Relaxed point defects in AgAl5S8 (R-3m)

Each is one defect in a periodic cell, named by the atoms that it adds and removes. Nearby atoms may have rearranged, and its site needn't be the most stable one. Unless it was free, the lattice is the bulk crystal's, which may come from another functional.

Ag in place of one Al atom (Ag7Al29S48, charge -2), loosely relaxed in r2SCAN+rVV10:
84
Lattice="-10.6792 -6.1656 0 -10.6792 6.1656 0 -3.5597 -2.0552 -11.7129" pbc="T T T"
Al -12.387 -5.173 -11.706
Al -8.958 -5.172 -11.71
Al -21.352 -1.977 -11.706
S -17.784 -4.319 -10.399
S -5.511 -0.952 -10.408
S -15.847 -0.936 -10.411
S -12.633 -0.912 -10.4
S -8.732 -0.925 -10.411
S -14.259 1.87 -10.407
S -12.284 -7.092 -10.313
S -10.67 -4.278 -10.316
S -14.231 -4.115 -10.312
S -7.128 -4.116 -10.315
S -19.72 -0.936 -10.316
S -10.679 2.063 -10.311
Ag -3.567 -2.058 -9.452
Ag -17.758 -2.079 -9.448
Ag -10.68 -2.006 -9.449
Al -10.654 -6.15 -8.968
Al -14.255 0.016 -9.017
Al -7.114 -0.022 -9.017
Al -14.239 -4.113 -8.086
Al -7.122 -4.112 -8.08
Al -10.681 2.056 -8.085
S -16.114 -5.224 -7.34
S -12.349 -5.174 -7.306
S -8.989 -5.189 -7.288
S -21.335 -1.943 -7.305
S -14.262 -1.934 -7.34
S -7.125 -1.945 -7.326
S -8.806 0.946 -7.34
S -15.925 0.967 -7.326
S -12.582 0.989 -7.34
S -17.797 -2.13 -7.03
S -10.744 -2.016 -7.032
S -3.506 -2.024 -7.031
Al -12.431 -7.177 -5.851
Al -12.491 -1.008 -5.86
Al -7.118 2.017 -5.859
Al -10.682 -4.048 -5.822
Al -19.526 -1.062 -5.821
Al -16.068 -1.064 -5.831
Al -8.956 -1.052 -5.832
Al -5.291 -1.06 -5.833
Al -14.242 2.113 -5.833
S -10.654 -6.151 -4.727
S -14.262 0.012 -4.738
S -7.12 -0.027 -4.738
S -16.115 -3.086 -4.394
S -12.406 -2.994 -4.389
S -9.168 -2.92 -4.407
S -5.077 -2.931 -4.416
S -17.792 -0.315 -4.407
S -10.73 -0.081 -4.394
S -3.517 -0.089 -4.393
S -8.796 3.083 -4.389
S -12.516 3.164 -4.393
Ag -7.125 -4.113 -3.715
Al -14.236 -4.113 -3.642
Al -10.68 2.059 -3.641
Al -10.646 -2.076 -2.718
Al -3.601 -2.08 -2.726
Al -17.8 -2.017 -2.718
Ag -21.378 -0.013 -2.29
Ag -14.236 -0.02 -2.3
Ag -7.134 0.011 -2.301
S -14.235 -4.112 -1.408
S -10.679 2.06 -1.407
S -7.115 -4.108 -1.258
S -10.66 -3.932 -1.309
S -19.413 -1.101 -1.307
S -16.184 -1.11 -1.302
S -12.279 -1.132 -1.337
S -9.052 -1.129 -1.302
S -5.193 -1.129 -1.317
S -1.968 -1.136 -1.342
S -14.253 2.232 -1.317
S -7.12 2.262 -1.337
Al -16.019 -3.07 -0.012
Al -12.44 -3.095 -0.013
Al -10.668 -0.008 -0.012
Al -3.574 -0.017 -0.018
Al -12.481 3.079 -0.017
Al -8.901 3.105 -0.013

Al in place of one S atom (Ag6Al31S47, charge +1), loosely relaxed in r2SCAN+rVV10:
84
Lattice="-10.6792 -6.1656 0 -10.6792 6.1656 0 -3.5597 -2.0552 -11.7129" pbc="T T T"
Al -16.038 1.029 -11.665
Al -12.474 0.989 -11.701
Al -19.561 -5.093 -11.624
S -12.429 -7.086 -10.632
S -10.732 -4.155 -10.629
S -17.77 -4.22 -10.361
S -14.228 -4.098 -10.354
S -15.896 -0.951 -10.392
S -12.645 -0.961 -10.387
S -8.687 -0.904 -10.37
S -5.467 -0.881 -10.397
S -14.24 1.856 -10.377
S -7.158 -4.082 -10.309
S -10.707 2.102 -10.287
Ag -18.233 -1.761 -9.993
Ag -10.637 -1.981 -9.41
Ag -14.251 4.091 -9.397
Al -11.319 -5.772 -9.185
Al -14.262 -0.021 -9.01
Al -7.069 0.052 -9.002
Al -19.993 -0.77 -8.724
Al -14.286 -4.064 -8.11
Al -17.691 2.064 -8.063
Al -10.619 1.978 -8.044
S -16.089 -5.213 -7.331
S -12.436 -5.124 -7.282
S -14.202 -1.923 -7.34
S -7.024 -1.934 -7.337
S -12.52 0.923 -7.339
S -8.724 0.923 -7.33
S -15.841 0.951 -7.327
S -21.216 -2.134 -7.095
S -19.424 0.956 -7.107
S -17.718 -2.09 -7.007
S -10.599 -2.096 -6.996
S -14.15 4.086 -6.984
Al -17.722 -4.115 -5.855
Al -15.961 -1.079 -5.851
Al -8.808 -1.056 -5.875
Al -12.403 -1.037 -5.894
Al -5.27 -1.043 -5.868
Al -14.174 2.019 -5.864
Al -10.545 -4.115 -5.821
Al -12.387 5.083 -5.817
Al -19.416 -1.117 -5.667
S -21.294 -0.016 -4.733
S -14.184 -0.027 -4.726
S -7.043 -0.009 -4.735
S -12.302 -3.028 -4.426
S -8.922 -3.025 -4.376
S -10.636 -0.118 -4.436
S -3.476 -0.13 -4.396
S -15.848 3.13 -4.389
S -16.045 -3.042 -4.345
S -17.693 -0.169 -4.291
S -12.533 3.111 -4.342
S -8.689 3.079 -4.298
Al -14.165 -4.123 -3.618
Al -17.73 2.041 -3.648
Al -10.636 2.035 -3.618
Al -10.768 -1.984 -2.772
Al -17.728 -2.091 -2.655
Al -14.2 4.106 -2.707
Ag -10.747 -6.129 -2.303
Ag -14.308 0.041 -2.311
Ag -7.191 0.062 -2.314
S -14.219 -4.063 -1.387
S -10.731 -3.867 -1.436
S -19.484 -1.19 -1.404
S -9.129 -1.067 -1.427
S -5.144 -0.986 -1.425
S -17.734 2.04 -1.388
S -10.697 2.054 -1.39
S -12.346 -1.073 -1.344
S -14.295 2.26 -1.255
S -7.073 2.253 -1.251
S -12.618 5.032 -1.294
S -16.191 -1.056 -1.202
Al -8.937 -3.038 -0.232
Al -5.343 -2.84 -0.141
Al -17.985 -0.086 -0.115
Al -12.469 -3.028 -0.016
Al -10.718 0.015 -0.021
Al -3.513 0.066 -0.007

Al in place of one S atom (Ag6Al31S47, charge +3), loosely relaxed in r2SCAN+rVV10:
84
Lattice="-10.6792 -6.1656 0 -10.6792 6.1656 0 -3.5597 -2.0552 -11.7129" pbc="T T T"
Al -16.001 -5.134 -11.686
Al -12.448 -5.142 -11.671
Al -14.225 -2.072 -11.677
Al -12.478 0.986 -11.711
Al -8.888 0.984 -11.657
Al -18.841 -1.45 -11.619
Al -15.969 1.036 -11.65
S -17.813 -4.256 -10.35
S -12.63 -0.951 -10.358
S -8.728 -0.95 -10.373
S -5.503 -0.911 -10.369
S -14.217 1.876 -10.363
S -10.597 -4.393 -10.308
S -14.21 -4.129 -10.295
S -22.846 -0.948 -10.313
S -15.885 -0.946 -10.346
S -17.807 2.041 -10.328
S -10.677 2.073 -10.335
Ag -10.671 -2.086 -9.422
Ag -3.529 -2.009 -9.441
Ag -18.009 -1.924 -9.422
Al -14.227 0.012 -8.967
Al -7.13 -0.004 -8.97
Al -10.823 -6.074 -8.751
Al -14.285 -4.08 -8.073
Al -7.131 -4.106 -8.086
Al -10.693 2.065 -8.093
S -16.144 -5.189 -7.322
S -12.405 -5.165 -7.268
S -21.343 -1.913 -7.333
S -14.246 -1.922 -7.311
S -7.13 -1.94 -7.323
S -19.69 0.939 -7.329
S -15.93 0.984 -7.32
S -12.562 0.975 -7.32
S -8.821 0.97 -7.332
S -10.678 -2.073 -6.976
S -17.827 -2.044 -6.993
S -3.562 -2.037 -6.989
Al -16.023 -1.023 -5.872
Al -5.359 -1.026 -5.867
Al -7.138 2.044 -5.877
Al -14.241 2.073 -5.871
Al -10.681 -4.086 -5.783
Al -19.587 -1.02 -5.831
Al -12.44 -1.028 -5.839
Al -8.91 -1.022 -5.848
Al -1.801 -1.034 -5.814
S -14.241 0.013 -4.752
S -10.69 -6.164 -4.713
S -7.128 0.005 -4.729
S -16.141 -2.997 -4.379
S -5.232 -3.019 -4.361
S -17.797 -0.12 -4.364
S -10.676 -0.131 -4.357
S -3.577 -0.088 -4.388
S -12.579 3.139 -4.366
S -8.822 3.13 -4.402
S -12.353 -3.01 -4.348
S -8.987 -3.029 -4.349
Al -14.25 -4.079 -3.608
Al -10.696 2.038 -3.605
Al -17.788 2.052 -3.595
Al -17.895 -2.087 -2.808
Al -3.598 -1.963 -2.803
Al -10.644 -2.072 -2.674
Ag -14.166 -0.065 -2.374
Ag -10.807 -6.14 -2.294
Ag -7.212 0.072 -2.311
S -14.231 -4.072 -1.372
S -19.51 -1.169 -1.402
S -5.19 -1.027 -1.39
S -10.698 2.029 -1.367
S -10.649 -3.937 -1.276
S -16.186 -1.082 -1.274
S -12.274 -1.129 -1.296
S -9.034 -1.141 -1.268
S -17.731 2.015 -1.324
S -14.26 2.217 -1.278
S -7.091 2.304 -1.326
S -12.671 4.98 -1.321
Al -5.356 -2.827 -0.051
Al -18.047 -0.111 -0.068
Al -3.537 0.038 -0.002

Al in place of one S atom (Ag6Al31S47, charge +5), loosely relaxed in r2SCAN+rVV10:
84
Lattice="-10.6792 -6.1656 0 -10.6792 6.1656 0 -3.5597 -2.0552 -11.7129" pbc="T T T"
Al -12.47 -5.135 -11.699
Al -7.133 -2 -11.704
Al -12.516 1.012 -11.709
Al -8.986 1.013 -11.71
Al -16.049 1.09 -11.681
S -17.848 -4.139 -10.495
S -15.962 -0.982 -10.453
S -8.737 -0.871 -10.364
S -14.289 1.847 -10.357
S -10.614 -4.395 -10.315
S -14.258 -4.103 -10.337
S -7.176 -4.097 -10.328
S -22.854 -0.94 -10.325
S -12.655 -0.934 -10.35
S -5.527 -0.879 -10.349
S -10.708 2.105 -10.34
Ag -10.665 -2.074 -9.453
Ag -3.539 -2.026 -9.466
Ag -16.836 -2.623 -8.865
Al -7.141 -0.096 -8.876
Al -14.163 0.056 -8.891
Al -10.895 -6.042 -8.723
Al -14.281 -4.091 -8.099
Al -7.164 -4.107 -8.09
Al -10.687 2.088 -8.102
S -15.961 0.974 -7.354
S -16.175 -5.155 -7.33
S -9.043 -5.218 -7.321
S -12.438 -5.144 -7.252
S -21.378 -1.896 -7.324
S -14.277 -1.924 -7.339
S -7.142 -1.943 -7.302
S -12.555 1.002 -7.328
S -8.807 0.995 -7.345
S -10.681 -2.059 -6.998
S -3.593 -2.012 -7.003
S -17.9 -2.017 -6.873
Al -12.427 -1.02 -5.87
Al -8.927 -0.996 -5.859
Al -14.274 2.108 -5.906
Al -10.692 -4.071 -5.804
Al -19.667 -0.987 -5.784
Al -16.08 -1.001 -5.847
Al -5.371 -1.016 -5.84
Al -1.829 -1.031 -5.813
Al -7.178 2.071 -5.802
S -14.252 0.03 -4.863
S -10.749 -6.13 -4.696
S -7.148 0.013 -4.723
S -12.366 -2.977 -4.361
S -8.997 -3.018 -4.366
S -10.698 -0.118 -4.369
S -3.6 -0.061 -4.404
S -8.869 3.15 -4.373
S -16.147 -2.969 -4.34
S -5.238 -3.014 -4.348
S -17.828 -0.096 -4.33
S -12.628 3.146 -4.349
Al -14.258 -4.058 -3.608
Al -7.122 -4.095 -3.577
Al -10.733 2.053 -3.601
Al -17.901 -2.065 -2.804
Al -10.614 -2.087 -2.793
Al -3.608 -1.916 -2.844
Ag -14.342 0.01 -2.575
Ag -10.825 -6.128 -2.275
Ag -7.223 0.068 -2.306
S -14.271 -4.053 -1.369
S -19.535 -1.16 -1.413
S -5.202 -1.024 -1.411
S -10.758 2.049 -1.361
S -10.693 -3.895 -1.325
S -2.034 -1.166 -1.335
S -12.364 -1.07 -1.325
S -9.088 -1.128 -1.318
S -17.782 2.048 -1.305
S -7.147 2.312 -1.345
S -16.155 -0.959 -1.128
S -14.376 2.063 -1.047
Al -5.404 -2.816 -0.102
Al -18.073 -0.081 -0.126
Al -12.46 -3.12 -0.019
Al -14.02 -0.105 -0.007
Al -10.625 0.02 -0.006

Al in place of one S atom (Ag6Al31S47, charge -1), loosely relaxed in r2SCAN+rVV10:
84
Lattice="-10.6792 -6.1656 0 -10.6792 6.1656 0 -3.5597 -2.0552 -11.7129" pbc="T T T"
Al -12.453 -5.179 -11.695
Al -21.368 -2.089 -11.708
Al -14.2 -2.073 -11.664
Al -19.576 0.994 -11.705
Al -12.44 0.994 -11.682
S -5.495 -0.972 -10.45
S -17.796 -4.321 -10.401
S -10.668 -4.336 -10.375
S -22.967 -0.962 -10.37
S -19.72 -0.966 -10.418
S -8.717 -0.968 -10.438
S -15.835 -0.937 -10.38
S -14.241 1.867 -10.404
S -17.768 2.045 -10.362
S -14.234 -4.131 -10.298
S -12.595 -0.936 -10.306
S -10.673 2.034 -10.304
Ag -17.768 -2.074 -9.434
Ag -10.628 -2.087 -9.429
Ag -14.252 4.101 -9.399
Al -7.116 -0.036 -9.055
Al -21.306 -0.051 -9.02
Al -14.238 0.03 -8.994
Al -14.233 -4.087 -8.069
Al -7.118 -4.075 -8.125
Al -10.674 2.101 -8.062
S -16.144 -5.159 -7.372
S -8.979 -5.154 -7.358
S -21.263 -1.877 -7.394
S -7.155 -1.9 -7.363
S -12.354 -5.174 -7.32
S -14.227 -1.899 -7.32
S -15.938 0.986 -7.324
S -8.8 0.989 -7.332
S -12.549 1.069 -7.226
S -17.787 -2.023 -7.004
S -10.696 -2.012 -7.001
S -3.659 -2.04 -6.98
Al -17.789 -4.071 -5.865
Al -10.659 -4.044 -5.861
Al -19.574 -0.992 -5.854
Al -8.91 -1.005 -5.86
Al -5.358 -0.943 -5.889
Al -12.455 -7.075 -5.826
Al -16.015 -1.033 -5.848
Al -12.448 -0.957 -5.828
Al -14.499 2.14 -5.73
S -10.584 -6.017 -4.725
S -14.275 0.02 -4.708
S -7.134 0.036 -4.745
S -16.1 -2.999 -4.399
S -12.37 -2.992 -4.386
S -9.027 -2.988 -4.377
S -5.482 -2.99 -4.394
S -17.802 -0.13 -4.377
S -3.662 -0.046 -4.407
S -8.682 3.149 -4.367
Al -12.425 3.298 -4.37
S -10.622 -0.207 -4.339
Al -14.247 -4.092 -3.659
Al -7.243 -4.153 -3.612
Al -10.534 1.967 -3.587
Al -14.445 3.955 -2.787
Al -17.809 -2.091 -2.702
Al -10.663 -2.068 -2.69
Ag -14.241 -0.064 -2.291
Ag -21.373 -0.035 -2.287
Ag -7.152 -0.023 -2.314
S -12.646 4.916 -1.479
S -14.225 -4.129 -1.421
S -17.822 2.015 -1.386
S -10.675 -3.944 -1.321
S -19.422 -1.157 -1.313
S -16.194 -1.156 -1.323
S -9.045 -1.158 -1.276
S -5.208 -1.16 -1.336
S -12.272 -1.129 -1.305
S -10.591 1.977 -1.327
S -14.276 2.172 -1.304
S -7.106 2.21 -1.312
Al -3.543 -0.038 -0.083
Al -12.432 3.033 -0.061
Al -12.458 -3.097 -0.02
Al -5.332 3.057 -0.011

Al in place of one S atom (Ag6Al31S47, charge -3), loosely relaxed in r2SCAN+rVV10:
84
Lattice="-10.6792 -6.1656 0 -10.6792 6.1656 0 -3.5597 -2.0552 -11.7129" pbc="T T T"
Al -14.2 -2.071 -11.695
Al -7.108 -2.066 -11.678
Al -19.55 0.997 -11.681
Al -15.98 0.997 -11.658
Al -12.438 0.969 -11.7
S -17.822 -4.281 -10.395
S -10.666 -4.35 -10.374
S -22.965 -0.96 -10.407
S -19.737 -0.969 -10.396
S -12.563 -1.008 -10.378
S -8.74 -0.926 -10.397
S -5.539 -0.89 -10.37
S -14.233 -4.144 -10.301
S -15.792 -0.96 -10.331
S -14.188 1.811 -10.339
S -17.783 2.049 -10.251
S -10.677 2.033 -10.328
Ag -3.582 -2.066 -9.534
Ag -10.615 -2.118 -9.39
Ag -17.766 -2.036 -9.409
Al -21.338 -0.073 -9
Al -14.136 -0.057 -8.972
Al -7.152 0.029 -8.987
Al -14.258 -4.151 -8.064
Al -10.706 2.052 -8.086
Al -7.111 -4.1 -8.026
S -21.297 -1.932 -7.417
S -12.514 0.849 -7.402
S -12.364 -5.223 -7.33
S -16.199 -5.144 -7.337
S -14.247 -1.983 -7.317
S -7.211 -1.912 -7.331
S -19.677 0.968 -7.319
S -15.911 0.954 -7.302
S -8.834 0.974 -7.307
S -3.789 -1.938 -7.126
S -10.714 -2.083 -6.971
S -17.827 -2.035 -6.98
Al -1.909 -1.029 -5.857
Al -10.678 -4.116 -5.83
Al -8.938 -1.052 -5.824
Al -19.623 -1.033 -5.823
Al -16.04 -1.049 -5.83
Al -12.474 -1.021 -5.813
Al -5.391 -0.999 -5.826
Al -14.348 2.139 -5.839
Al -7.152 2.082 -5.831
S -10.651 -6.096 -4.721
S -14.29 -0.105 -4.716
S -7.172 0.018 -4.713
S -16.169 -3.005 -4.374
S -12.37 -3.026 -4.365
S -9.043 -3.027 -4.36
S -5.437 -2.998 -4.427
S -17.825 -0.127 -4.369
S -3.684 0.042 -4.448
Al -12.632 3.158 -4.427
S -10.643 -0.215 -4.332
S -8.735 3.139 -4.347
Al -14.284 -4.068 -3.66
Al -7.174 -4.113 -3.654
Al -10.67 2.024 -3.607
Al -17.815 -2.076 -2.721
Al -10.674 -2.076 -2.705
Al -14.108 4.026 -2.642
Ag -7.075 -0.062 -2.269
Ag -21.372 -0.037 -2.304
Ag -14.231 -0.001 -2.298
S -14.236 -4.101 -1.406
S -17.796 2.027 -1.402
S -10.688 -3.942 -1.313
S -19.419 -1.159 -1.313
S -9.041 -1.166 -1.305
S -5.11 -1.169 -1.315
S -16.19 -1.135 -1.337
S -12.277 -1.122 -1.305
S -10.609 1.997 -1.324
S -7.097 2.213 -1.33
S -14.222 2.176 -1.173
S -12.572 5.057 -1.159
Al -16.012 -3.089 -0.023
Al -12.474 -3.078 -0.002
Al -8.885 -3.123 -0.006
Al -17.799 -0.022 -0.016

Al in place of one S atom (Ag6Al31S47, charge +2, atomic moments summing to 0.4 μB), loosely relaxed in r2SCAN+rVV10:
84
Lattice="-10.6792 -6.1656 0 -10.6792 6.1656 0 -3.5597 -2.0552 -11.7129" pbc="T T T"
Al -19.573 -5.119 -11.664
Al -16.021 1.046 -11.687
S -12.378 -7.114 -10.574
S -10.684 -4.179 -10.575
S -17.79 -4.27 -10.37
S -15.862 -0.919 -10.386
S -12.626 -0.946 -10.39
S -8.7 -0.922 -10.386
S -5.475 -0.897 -10.405
S -14.228 1.871 -10.387
S -14.211 -4.109 -10.345
S -7.156 -4.11 -10.315
S -10.688 2.112 -10.306
Ag -17.904 -1.967 -9.638
Ag -3.581 -2.062 -9.409
Ag -10.648 -1.987 -9.404
Al -11.274 -5.792 -9.183
Al -14.228 0.005 -9.006
Al -7.087 0.01 -9.003
Al -19.841 -0.863 -8.785
Al -14.288 -4.062 -8.113
Al -10.639 1.984 -8.064
Al -17.708 2.079 -8.072
S -16.103 -5.197 -7.337
S -12.401 -5.149 -7.311
S -14.217 -1.919 -7.339
S -7.05 -1.928 -7.336
S -12.531 0.939 -7.334
S -8.746 0.931 -7.338
S -15.853 0.968 -7.329
S -21.248 -2.076 -7.182
S -19.495 0.961 -7.187
S -17.751 -2.063 -6.988
S -10.619 -2.089 -6.99
S -14.171 4.103 -6.991
Al -17.757 -4.129 -5.861
Al -15.962 -1.034 -5.85
Al -12.418 -1.033 -5.877
Al -8.836 -1.05 -5.863
Al -5.285 -1.03 -5.864
Al -14.186 2.04 -5.857
Al -10.596 -4.094 -5.804
Al -12.427 5.102 -5.809
Al -19.47 -1.085 -5.677
S -21.323 -0.004 -4.739
S -14.19 -0.007 -4.719
S -7.067 -0.009 -4.735
S -16.083 -3.022 -4.376
S -12.323 -3.021 -4.411
S -8.939 -3.029 -4.371
S -10.647 -0.121 -4.417
S -3.508 -0.114 -4.399
S -15.864 3.14 -4.387
S -12.533 3.13 -4.36
S -17.718 -0.145 -4.318
S -8.722 3.094 -4.335
Al -14.2 -4.106 -3.627
Al -10.647 2.038 -3.618
Al -17.735 2.051 -3.627
Al -17.739 -2.08 -2.677
Al -10.74 -1.992 -2.744
Al -14.209 4.112 -2.715
Ag -10.744 -6.13 -2.316
Ag -14.281 0.033 -2.299
Ag -7.179 0.06 -2.324
S -14.23 -4.057 -1.397
S -10.71 -3.882 -1.407
S -19.495 -1.188 -1.423
S -9.099 -1.077 -1.395
S -5.148 -0.983 -1.431
S -17.725 2.037 -1.354
S -10.699 2.055 -1.391
S -12.325 -1.082 -1.325
S -14.282 2.258 -1.264
S -7.088 2.258 -1.279
S -12.623 5.04 -1.309
S -16.188 -1.062 -1.227
Al -8.93 -3.042 -0.186
Al -5.322 -2.833 -0.16
Al -17.987 -0.106 -0.15
Al -12.461 -3.047 -0.023
Al -10.693 0.015 -0.015
Al -3.523 0.06 -0.021
Al -8.915 3.054 -0.005

Al in place of one S atom (Ag6Al31S47, charge +4, atomic moments summing to 0.5 μB), relaxed in r2SCAN+rVV10:
84
Lattice="-10.6792 -6.1656 0 -10.6792 6.1656 0 -3.5597 -2.0552 -11.7129" pbc="T T T"
Al -16.011 -5.158 -11.683
Al -12.453 -5.144 -11.699
Al -14.212 -2.061 -11.681
Al -7.111 -2.016 -11.708
Al -16.011 1.027 -11.653
Al -12.482 0.993 -11.708
Al -8.898 1.025 -11.654
Al -17.691 -2.122 -11.577
S -17.807 -4.137 -10.357
S -15.996 -1.01 -10.353
S -10.593 -4.392 -10.333
S -14.226 -4.124 -10.324
S -7.148 -4.124 -10.317
S -22.85 -0.96 -10.339
S -12.657 -0.956 -10.343
S -8.71 -0.894 -10.349
S -5.51 -0.893 -10.348
S -14.256 1.827 -10.347
S -10.681 2.088 -10.324
Ag -14.208 4.122 -9.456
Ag -10.656 -2.079 -9.447
Ag -18.825 -1.295 -9.357
Al -14.201 0.014 -8.901
Al -7.113 -0.028 -8.9
Al -10.813 -6.09 -8.786
Al -14.284 -4.092 -8.095
Al -7.129 -4.09 -8.081
Al -10.685 2.06 -8.088
S -16.145 -5.19 -7.321
S -12.406 -5.165 -7.274
S -21.347 -1.924 -7.322
S -14.255 -1.932 -7.337
S -7.119 -1.937 -7.302
S -19.677 0.941 -7.322
S -15.931 0.982 -7.339
S -12.551 0.977 -7.32
S -8.811 0.964 -7.33
S -17.841 -2.047 -7.069
S -10.663 -2.079 -6.987
S -3.561 -2.031 -6.991
Al -16.06 -1.025 -5.916
Al -12.434 -1.042 -5.873
Al -14.242 2.089 -5.878
Al -7.15 2.054 -5.885
Al -10.698 -4.097 -5.8
Al -19.57 -1.042 -5.816
Al -8.9 -1.029 -5.839
Al -5.346 -1.019 -5.837
Al -1.805 -1.02 -5.812
S -14.249 0.003 -4.834
S -10.685 -6.166 -4.715
S -7.127 0.012 -4.721
S -16.147 -2.988 -4.392
S -12.361 -2.997 -4.352
S -8.98 -3.041 -4.356
S -17.785 -0.13 -4.358
S -10.693 -0.14 -4.357
S -3.571 -0.09 -4.373
S -8.815 3.121 -4.394
S -15.898 3.14 -4.346
S -12.586 3.133 -4.35
Al -14.257 -4.078 -3.609
Al -17.775 2.043 -3.585
Al -10.697 2.036 -3.602
Al -17.86 -2.099 -2.796
Al -10.62 -2.089 -2.763
Al -3.569 -1.99 -2.778
Ag -14.291 0.011 -2.525
Ag -10.783 -6.139 -2.283
Ag -7.199 0.055 -2.293
S -14.246 -4.051 -1.364
S -19.489 -1.175 -1.409
S -5.179 -1.041 -1.392
S -10.721 2.023 -1.356
S -10.691 -3.901 -1.313
S -12.38 -1.07 -1.252
S -9.086 -1.129 -1.307
S -17.745 2.021 -1.305
S -7.088 2.299 -1.313
S -12.663 4.988 -1.303
S -14.304 2.13 -1.15
S -16.127 -1.002 -1.145
Al -5.355 -2.869 -0.086
Al -18.01 -0.096 -0.102

Al in place of one S atom (Ag6Al31S47, charge -2, atomic moments summing to 0.4 μB), loosely relaxed in r2SCAN+rVV10:
84
Lattice="-10.6792 -6.1656 0 -10.6792 6.1656 0 -3.5597 -2.0552 -11.7129" pbc="T T T"
Al -14.198 -2.076 -11.682
Al -7.112 -2.071 -11.682
Al -19.561 0.995 -11.664
Al -15.985 0.988 -11.654
Al -12.436 0.97 -11.695
S -17.822 -4.282 -10.4
S -10.674 -4.342 -10.37
S -22.963 -0.956 -10.406
S -19.744 -0.972 -10.378
S -12.561 -0.996 -10.353
S -8.743 -0.932 -10.397
S -5.541 -0.895 -10.374
S -14.238 -4.139 -10.301
S -15.796 -0.966 -10.327
S -14.194 1.812 -10.343
S -17.793 2.048 -10.255
S -10.675 2.032 -10.326
Ag -3.579 -2.067 -9.572
Ag -10.614 -2.114 -9.383
Ag -17.769 -2.041 -9.409
Al -21.344 -0.057 -9.003
Al -14.153 -0.048 -8.975
Al -7.156 0.031 -9
Al -14.264 -4.123 -8.068
Al -10.7 2.062 -8.091
Al -7.144 -4.093 -8.037
S -21.325 -1.924 -7.401
S -12.379 -5.219 -7.335
S -9.017 -5.196 -7.307
S -16.189 -5.149 -7.338
S -14.241 -1.951 -7.3
S -7.202 -1.908 -7.326
S -12.554 0.94 -7.35
S -15.939 0.96 -7.322
S -8.83 0.98 -7.31
S -3.779 -1.971 -7.154
S -10.715 -2.074 -6.967
S -17.818 -2.03 -6.979
Al -1.917 -1.062 -5.939
Al -14.38 2.174 -5.917
Al -17.808 -4.079 -5.836
Al -10.703 -4.123 -5.823
Al -8.931 -1.051 -5.828
Al -19.62 -1.037 -5.825
Al -16.033 -1.017 -5.829
Al -12.463 -1 -5.811
Al -5.388 -0.998 -5.83
S -10.7 -6.151 -4.732
S -14.261 0.02 -4.735
S -7.159 0.02 -4.714
S -3.652 -0.013 -4.454
S -16.124 -2.993 -4.379
S -12.373 -3.017 -4.366
S -9.044 -3.046 -4.36
S -5.399 -3.021 -4.443
S -17.822 -0.132 -4.369
S -10.631 -0.216 -4.333
S -8.712 3.136 -4.348
Al -12.588 3.193 -4.343
Al -14.266 -4.103 -3.66
Al -7.167 -4.125 -3.652
Al -10.61 1.997 -3.589
Al -17.805 -2.082 -2.707
Al -10.67 -2.081 -2.69
Al -14.152 3.984 -2.598
Ag -7.083 -0.059 -2.276
Ag -21.373 -0.046 -2.305
Ag -14.23 -0.018 -2.315
S -14.236 -4.12 -1.41
S -17.793 2.028 -1.404
S -10.688 -3.951 -1.313
S -19.418 -1.161 -1.314
S -9.039 -1.164 -1.298
S -5.13 -1.176 -1.31
S -16.184 -1.137 -1.335
S -12.277 -1.124 -1.307
S -10.603 1.99 -1.315
S -7.095 2.208 -1.326
S -12.582 5.037 -1.172
S -14.236 2.15 -1.149
Al -12.477 -3.083 -0.007
Al -8.887 -3.122 -0.007
Al -17.796 -0.022 -0.015
Al -5.331 3.07 -0.023

Al in place of one Ag atom (Ag5Al31S48, charge +2), loosely relaxed in r2SCAN+rVV10:
84
Lattice="-10.6792 -6.1656 0 -10.6792 6.1656 0 -3.5597 -2.0552 -11.7129" pbc="T T T"
S -17.742 -4.35 -10.378
S -10.73 -4.342 -10.374
S -19.805 -0.956 -10.374
S -8.666 -0.961 -10.382
S -15.844 -0.859 -10.382
S -12.639 -0.859 -10.378
S -14.239 -4.079 -10.317
S -7.151 -4.129 -10.329
S -23.079 -0.995 -10.309
S -5.388 -1.008 -10.313
S -14.245 2.005 -10.313
S -10.651 2.038 -10.317
Al -3.555 -2.052 -9.561
Ag -17.789 -2.056 -9.47
Ag -10.676 -2.045 -9.471
Al -10.681 -6.167 -8.942
Al -14.241 0.016 -8.95
Al -7.107 -0.009 -8.949
Al -14.237 -4.091 -8.087
Al -7.14 -4.122 -8.096
Al -10.661 2.047 -8.088
S -16.119 -5.196 -7.33
S -12.357 -5.191 -7.321
S -9.009 -5.201 -7.32
S -21.352 -1.94 -7.321
S -14.237 -1.928 -7.332
S -7.124 -1.944 -7.332
S -15.924 0.968 -7.332
S -12.558 0.97 -7.331
S -8.787 0.964 -7.332
S -3.56 -2.055 -7.199
S -17.798 -2.057 -7.002
S -10.68 -2.053 -7.002
Al -12.429 -7.176 -5.884
Al -5.369 -1.016 -5.895
Al -14.241 2.023 -5.896
Al -17.806 -4.099 -5.847
Al -10.665 -4.093 -5.835
Al -19.556 -1.025 -5.835
Al -16.019 -1.05 -5.848
Al -12.452 -1.041 -5.847
Al -8.918 -1.018 -5.847
S -10.667 -6.159 -4.717
S -14.237 -0.006 -4.738
S -7.124 0.004 -4.738
S -5.221 -3.016 -4.452
S -16.112 -3.039 -4.379
S -12.348 -3.025 -4.375
S -8.999 -3.008 -4.373
S -3.561 -0.154 -4.446
S -17.783 -0.124 -4.374
S -10.688 -0.104 -4.378
S -8.793 3.15 -4.376
S -12.593 3.159 -4.446
Al -14.224 -4.135 -3.633
Al -7.117 -4.11 -3.633
Al -10.693 2.08 -3.634
Al -17.776 -2.072 -2.693
Al -3.587 -2.071 -2.723
Al -10.682 -2.029 -2.692
Ag -21.366 -0.007 -2.277
Ag -14.252 -0.013 -2.319
Ag -7.137 -0.009 -2.318
S -14.186 -4.152 -1.379
S -7.161 -4.135 -1.379
S -10.688 2.122 -1.38
S -10.674 -3.917 -1.317
S -16.155 -1.15 -1.314
S -19.406 -1.122 -1.317
S -12.297 -1.088 -1.322
S -9.074 -1.085 -1.313
S -5.206 -1.145 -1.342
S -1.959 -1.131 -1.331
S -14.274 2.228 -1.344
S -7.09 2.224 -1.323
Al -5.383 -3.108 -0.016
Al -12.421 -3.038 -0.024
Al -8.933 -3.031 -0.017
Al -17.77 -0.056 -0.017
Al -3.589 -0.059 -0.033
Al -10.685 0.051 -0.007
Al -12.525 3.087 -0.033
Al -8.841 3.091 -0.025
Al -5.298 3.052 -0.007
